Relaxed structures from a DFT study of NH adsorbed on Pt(111)

They can include metastable forms and reference structures, such as a clean host or a free molecule. Learned potentials proposed many of the starting structures, and made any amorphous part.

A slab (HNPt76), relaxed in rev-vdW-DF2 with the first 38 atoms held:
78
Lattice="12.1874 0 0 -6.0937 10.5546 0 0 0 22.5" pbc="T T F"
Pt 0 0 6
Pt 4.811 0.555 6
Pt 9.622 1.111 6
Pt 2.245 1.667 6
Pt 7.056 2.222 6
Pt -0.321 2.777 6
Pt 4.49 3.333 6
Pt 9.301 3.889 6
Pt 1.924 4.444 6
Pt 6.735 5 6
Pt -0.641 5.555 6
Pt 4.169 6.111 6
Pt -3.207 6.666 6
Pt 1.604 7.222 6
Pt 6.414 7.777 6
Pt -0.962 8.333 6
Pt 3.849 8.888 6
Pt -3.528 9.444 6
Pt 1.283 9.999 6
Pt 3.207 0.37 8.283
Pt 8.018 0.926 8.283
Pt 0.641 1.481 8.283
Pt 5.452 2.037 8.283
Pt 10.263 2.592 8.283
Pt 2.886 3.148 8.283
Pt 7.697 3.703 8.283
Pt 0.321 4.259 8.283
Pt 5.132 4.814 8.283
Pt -2.245 5.37 8.283
Pt 2.566 5.925 8.283
Pt 7.377 6.481 8.283
Pt 0 7.036 8.283
Pt 4.811 7.592 8.283
Pt -2.566 8.147 8.283
Pt 2.245 8.703 8.283
Pt -5.132 9.258 8.283
Pt -0.321 9.814 8.283
Pt 4.49 10.369 8.283
Pt 1.608 0.184 10.537
Pt 6.414 0.739 10.533
Pt 3.847 1.852 10.536
Pt 8.666 2.407 10.537
Pt 6.089 3.519 10.536
Pt 8.344 5.181 10.537
Pt 5.767 6.29 10.531
Pt 3.207 7.404 10.537
Pt -4.158 7.955 10.532
Pt 0.644 8.51 10.537
Pt 5.456 9.08 10.533
Pt -1.919 9.617 10.536
Pt 2.895 10.19 10.537
Pt 11.242 1.321 10.576
Pt 1.28 2.969 10.573
Pt -1.269 4.072 10.571
Pt 3.502 4.624 10.577
Pt 0.96 5.728 10.572
Pt -1.584 6.824 10.576
Pt 4.824 0.561 12.832
Pt 9.607 1.097 12.837
Pt 2.28 1.633 12.824
Pt 7.055 2.22 12.827
Pt 4.528 3.328 12.839
Pt 9.262 3.889 12.821
Pt 6.739 5.012 12.834
Pt 4.206 6.131 12.837
Pt -3.232 6.687 12.839
Pt 1.629 7.27 12.822
Pt 6.424 7.78 12.822
Pt -0.963 8.371 12.838
Pt 3.861 8.893 12.831
Pt -3.521 9.443 12.837
Pt 1.283 10.017 12.828
Pt 6.105 10.526 12.833
Pt -0.36 2.67 12.945
Pt 2.053 4.464 12.944
Pt -0.708 5.659 12.942
N 0.327 4.266 13.944
H 0.326 4.266 14.972

A slab (HNPt76), relaxed in rev-vdW-DF2 with the first 38 atoms held:
78
Lattice="12.1874 0 0 -6.0937 10.5546 0 0 0 22.5" pbc="T T F"
Pt 0 0 6
Pt 4.811 0.555 6
Pt 9.622 1.111 6
Pt 2.245 1.667 6
Pt 7.056 2.222 6
Pt -0.321 2.777 6
Pt 4.49 3.333 6
Pt 9.301 3.889 6
Pt 1.924 4.444 6
Pt 6.735 5 6
Pt -0.641 5.555 6
Pt 4.169 6.111 6
Pt -3.207 6.666 6
Pt 1.604 7.222 6
Pt 6.414 7.777 6
Pt -0.962 8.333 6
Pt 3.849 8.888 6
Pt -3.528 9.444 6
Pt 1.283 9.999 6
Pt 3.207 0.37 8.283
Pt 8.018 0.926 8.283
Pt 0.641 1.481 8.283
Pt 5.452 2.037 8.283
Pt 10.263 2.592 8.283
Pt 2.886 3.148 8.283
Pt 7.697 3.703 8.283
Pt 0.321 4.259 8.283
Pt 5.132 4.814 8.283
Pt -2.245 5.37 8.283
Pt 2.566 5.925 8.283
Pt 7.377 6.481 8.283
Pt 0 7.036 8.283
Pt 4.811 7.592 8.283
Pt -2.566 8.147 8.283
Pt 2.245 8.703 8.283
Pt -5.132 9.258 8.283
Pt -0.321 9.814 8.283
Pt 4.49 10.369 8.283
Pt 1.603 0.184 10.537
Pt 11.221 1.295 10.53
Pt 1.29 2.958 10.536
Pt -1.284 4.071 10.536
Pt 3.535 4.62 10.53
Pt 8.342 5.186 10.536
Pt 0.968 5.741 10.537
Pt 5.777 6.291 10.536
Pt -1.597 6.856 10.531
Pt 3.21 7.403 10.536
Pt -4.164 7.966 10.539
Pt 5.448 9.073 10.536
Pt 6.417 0.739 10.583
Pt 3.86 1.833 10.565
Pt 8.644 2.404 10.564
Pt 6.105 3.502 10.564
Pt 0.652 8.532 10.565
Pt -1.914 9.642 10.564
Pt 2.871 10.181 10.565
Pt 0.008 0.001 12.833
Pt 9.676 1.122 12.826
Pt 2.23 1.678 12.837
Pt -0.311 2.792 12.828
Pt 4.466 3.377 12.83
Pt 9.321 3.91 12.831
Pt 1.924 4.446 12.833
Pt 6.74 5.03 12.831
Pt -0.624 5.552 12.826
Pt 4.177 6.12 12.832
Pt -3.204 6.676 12.827
Pt 1.618 7.206 12.834
Pt 6.417 7.786 12.825
Pt -0.973 8.295 12.829
Pt 3.874 8.881 12.836
Pt -3.543 9.443 12.835
Pt 4.723 0.551 12.981
Pt 7.1 2.322 12.983
Pt 1.345 9.931 12.977
N 6.422 0.748 14.008
H 6.422 0.746 15.036
